Relaxed surfaces of Zr2GeTe (P63/mmc)

Miller indices refer to the conventional cell with roughly a = 3.9 Å, c = 13.8 Å. A slab's termination, or an adsorbate's site, needn't be the most stable one. Unless it was free, the lattice is the bulk crystal's, which may come from another functional.

A (10-13) slab (16 Ge, 16 Te and 32 Zr atoms), relaxed in r2SCAN:
64
Lattice="7.9072 0 0 1.9768 16.8933 0 0 0 25.8731" pbc="T T F"
Ge 1.977 16.692 7.531
Te 1.989 3.353 8.497
Te 5.919 3.352 8.506
Ge 1.974 7.33 8.629
Ge 5.934 7.328 8.605
Zr 1.976 14.344 8.684
Zr 5.931 14.493 8.685
Te 1.978 11.396 8.889
Te 5.929 11.471 8.907
Zr 3.961 9.062 9.045
Zr 7.9 9.065 9.049
Zr 3.954 5.504 9.079
Zr 7.908 5.488 9.055
Zr 1.913 0.412 9.27
Zr 5.994 0.41 9.272
Ge 3.951 14.825 10.296
Ge 7.91 14.824 10.298
Zr 3.966 12.279 11.128
Zr 7.895 12.277 11.126
Te 3.953 1.277 11.318
Te 7.907 1.263 11.346
Zr 5.934 7.179 11.445
Zr 1.985 3.561 11.47
Zr 5.924 3.553 11.487
Zr 1.974 7.163 11.467
Ge 7.904 5.343 11.699
Ge 3.958 5.353 11.721
Te 3.951 9.368 11.828
Te 7.91 9.368 11.832
Zr 1.977 15.232 12.015
Zr 5.93 15.241 12.005
Ge 1.976 12.716 12.933
Ge 5.931 12.743 12.94
Zr 1.977 10.218 13.868
Zr 5.93 10.228 13.858
Te 3.956 16.091 14.046
Te 7.904 16.091 14.041
Ge 1.973 3.213 14.153
Ge 5.933 3.223 14.174
Zr 3.956 1.403 14.406
Zr 7.903 1.387 14.428
Zr 3.945 5.004 14.403
Zr 7.914 5.013 14.387
Te 5.93 7.303 14.527
Te 1.977 7.289 14.555
Zr 3.941 13.18 14.745
Zr 7.919 13.182 14.747
Ge 3.957 10.634 15.577
Ge 7.904 10.635 15.575
Zr 4.018 8.154 16.603
Zr 7.844 8.156 16.602
Zr 1.976 3.062 16.794
Zr 5.93 3.078 16.818
Zr 3.946 16.398 16.828
Zr 7.915 16.394 16.824
Te 1.978 13.989 16.966
Te 5.929 14.063 16.984
Ge 3.956 1.236 17.244
Zr 1.976 10.966 17.189
Zr 5.931 11.115 17.189
Ge 7.904 1.238 17.268
Te 3.941 5.213 17.376
Te 7.919 5.214 17.367
Ge 5.93 8.767 18.342

A (20-25) slab (16 Ge, 16 Te and 32 Zr atoms), relaxed in r2SCAN with the first 25 atoms held:
64
Lattice="3.9536 0 0 1.9768 31.8211 0 0 0 27.0954" pbc="T T F"
Ge 1.977 0.127 11.383
Te 3.954 27.893 11.503
Zr 1.977 30.149 11.589
Zr 1.977 22.04 11.829
Ge 3.954 7.621 12.105
Zr 3.954 25.024 12.38
Zr 3.954 16.915 12.62
Te 1.977 19.171 12.706
Ge 1.977 15.116 12.826
Te 1.977 11.062 12.946
Zr 3.954 13.317 13.032
Zr 3.954 5.208 13.272
Ge 3.954 22.611 13.548
Zr 1.977 8.192 13.823
Zr 1.977 0.084 14.064
Te 3.954 2.339 14.149
Ge 1.977 30.106 14.269
Te 1.977 26.051 14.389
Zr 3.954 28.307 14.475
Zr 3.954 20.198 14.715
Ge 1.977 5.779 14.991
Zr 1.977 23.182 15.266
Zr 1.977 15.073 15.507
Te 3.954 17.329 15.592
Ge 3.954 13.274 15.712
Te 3.954 5.643 8.142
Zr 3.954 8.436 8.149
Ge 3.954 1.695 8.252
Te 1.977 29.573 8.534
Zr 1.977 3.444 8.591
Zr 3.954 31.755 8.796
Zr 3.954 24.122 9.091
Ge 1.977 9.789 9.161
Te 3.954 21.086 9.614
Zr 1.977 26.771 9.606
Ge 3.954 16.968 9.738
Te 3.954 12.992 10.023
Zr 1.977 18.752 9.951
Zr 1.977 7.037 10.239
Zr 1.977 15.152 10.236
Ge 1.977 24.412 10.74
Zr 3.954 10.078 10.936
Zr 3.954 1.935 11.129
Te 1.977 4.177 11.303
Te 3.954 9.203 15.791
Zr 1.977 11.451 15.957
Zr 1.977 3.328 16.15
Ge 1.977 20.737 16.397
Zr 3.954 6.336 16.866
Zr 1.977 30.118 16.855
Te 1.977 0.443 17.067
Zr 1.977 26.572 17.122
Te 3.954 24.289 17.428
Ge 3.954 28.335 17.371
Zr 1.977 18.357 17.719
Ge 3.954 3.585 17.929
Zr 3.954 21.378 17.964
Zr 3.954 13.382 18.299
Zr 3.954 9.887 18.509
Te 1.977 15.516 18.556
Ge 1.977 11.622 18.834
Zr 1.977 4.914 18.964
Te 1.977 7.699 18.955
Ge 3.954 19.174 19.298

A (20-23) slab (14 Ge, 14 Te and 28 Zr atoms), relaxed in r2SCAN with the first 24 atoms held:
56
Lattice="3.9536 0 0 1.9768 28.723 0 0 0 27.893" pbc="T T F"
Zr 3.954 15.842 12.03
Te 1.977 6.537 12.133
Zr 1.977 25.955 12.236
Ge 3.954 10.076 12.266
Zr 3.954 22.921 12.296
Te 1.977 13.615 12.399
Zr 3.954 4.31 12.502
Ge 1.977 2.589 13.065
Zr 3.954 0.868 13.629
Te 3.954 20.286 13.732
Zr 1.977 10.981 13.835
Zr 3.954 7.947 13.895
Ge 1.977 23.825 13.865
Te 3.954 27.365 13.998
Zr 1.977 18.06 14.101
Ge 3.954 16.338 14.664
Zr 1.977 14.617 15.227
Te 3.954 5.312 15.33
Zr 3.954 24.73 15.433
Ge 1.977 8.852 15.464
Zr 1.977 21.696 15.494
Te 3.954 12.391 15.597
Zr 1.977 3.086 15.7
Ge 3.954 1.365 16.263
Zr 3.954 10.194 8.207
Te 3.954 7.441 8.728
Ge 1.977 11.713 8.973
Zr 1.977 5.373 9.605
Ge 3.954 3.611 9.683
Zr 1.977 23.879 9.779
Te 1.977 21.192 10.401
Zr 1.977 9.175 10.505
Zr 1.977 1.99 10.552
Ge 3.954 25.333 10.566
Zr 3.954 12.159 10.708
Te 1.977 28.58 10.767
Ge 1.977 17.4 11.205
Zr 3.954 19.141 11.2
Zr 3.954 28.383 16.839
Te 1.977 19.098 16.944
Te 1.977 26.203 17.05
Zr 1.977 6.683 17.089
Zr 3.954 16.973 17.148
Zr 3.954 9.78 17.184
Ge 3.954 22.483 17.172
Ge 1.977 15.348 18.033
Zr 3.954 13.594 18.106
Zr 1.977 23.769 18.447
Te 1.977 4.03 18.574
Zr 3.954 1.876 18.801
Ge 3.954 7.293 18.78
Te 1.977 11.535 18.979
Zr 1.977 8.802 19.521
Ge 1.977 0.205 19.641
Zr 1.977 27.117 19.708
Te 3.954 24.941 20.386

A (20-21) slab (14 Ge, 14 Te and 28 Zr atoms), relaxed in r2SCAN with the first 28 atoms held:
56
Lattice="3.9536 0 0 1.9768 27.0412 0 0 0 29.1879" pbc="T T F"
Zr 1.977 0.383 11.818
Zr 1.977 20.628 12.101
Ge 3.954 12.437 12.206
Zr 1.977 4.246 12.311
Zr 1.977 24.491 12.595
Te 1.977 8.966 12.914
Ge 3.954 19.089 13.056
Te 3.954 2.17 13.197
Zr 1.977 13.687 13.517
Zr 3.954 6.89 13.8
Ge 3.954 25.741 13.905
Zr 1.977 17.55 14.01
Zr 3.954 10.753 14.293
Te 1.977 22.27 14.612
Ge 1.977 5.351 14.754
Te 3.954 15.474 14.895
Zr 1.977 26.991 15.215
Zr 3.954 20.194 15.498
Ge 1.977 12.003 15.603
Zr 3.954 3.812 15.708
Zr 3.954 24.057 15.991
Te 3.954 8.533 16.31
Ge 1.977 18.655 16.452
Te 1.977 1.736 16.593
Zr 3.954 13.253 16.913
Zr 1.977 6.457 17.196
Ge 1.977 25.307 17.301
Zr 3.954 17.116 17.406
Te 1.977 23.175 7.847
Zr 3.954 11.637 8.19
Ge 1.977 13.279 8.605
Zr 3.954 21.205 8.986
Te 3.954 9.098 9.373
Ge 1.977 19.473 9.47
Zr 3.954 24.766 9.468
Zr 3.954 14.098 10.203
Ge 1.977 26.334 10.367
Zr 1.977 7.294 10.7
Zr 1.977 11.177 10.683
Zr 3.954 18.098 10.654
Ge 3.954 5.595 11.152
Te 1.977 15.978 11.412
Te 3.954 22.692 11.371
Zr 1.977 10.402 17.639
Te 1.977 15.067 18.128
Te 3.954 21.832 18.055
Ge 3.954 5.017 18.346
Zr 3.954 26.727 18.433
Zr 1.977 19.777 18.782
Zr 1.977 3.286 18.907
Ge 3.954 11.437 19.139
Zr 1.977 13.004 20.039
Ge 3.954 18.346 19.989
Te 3.954 1.294 20.053
Zr 1.977 16.608 20.481
Te 3.954 14.638 21.631
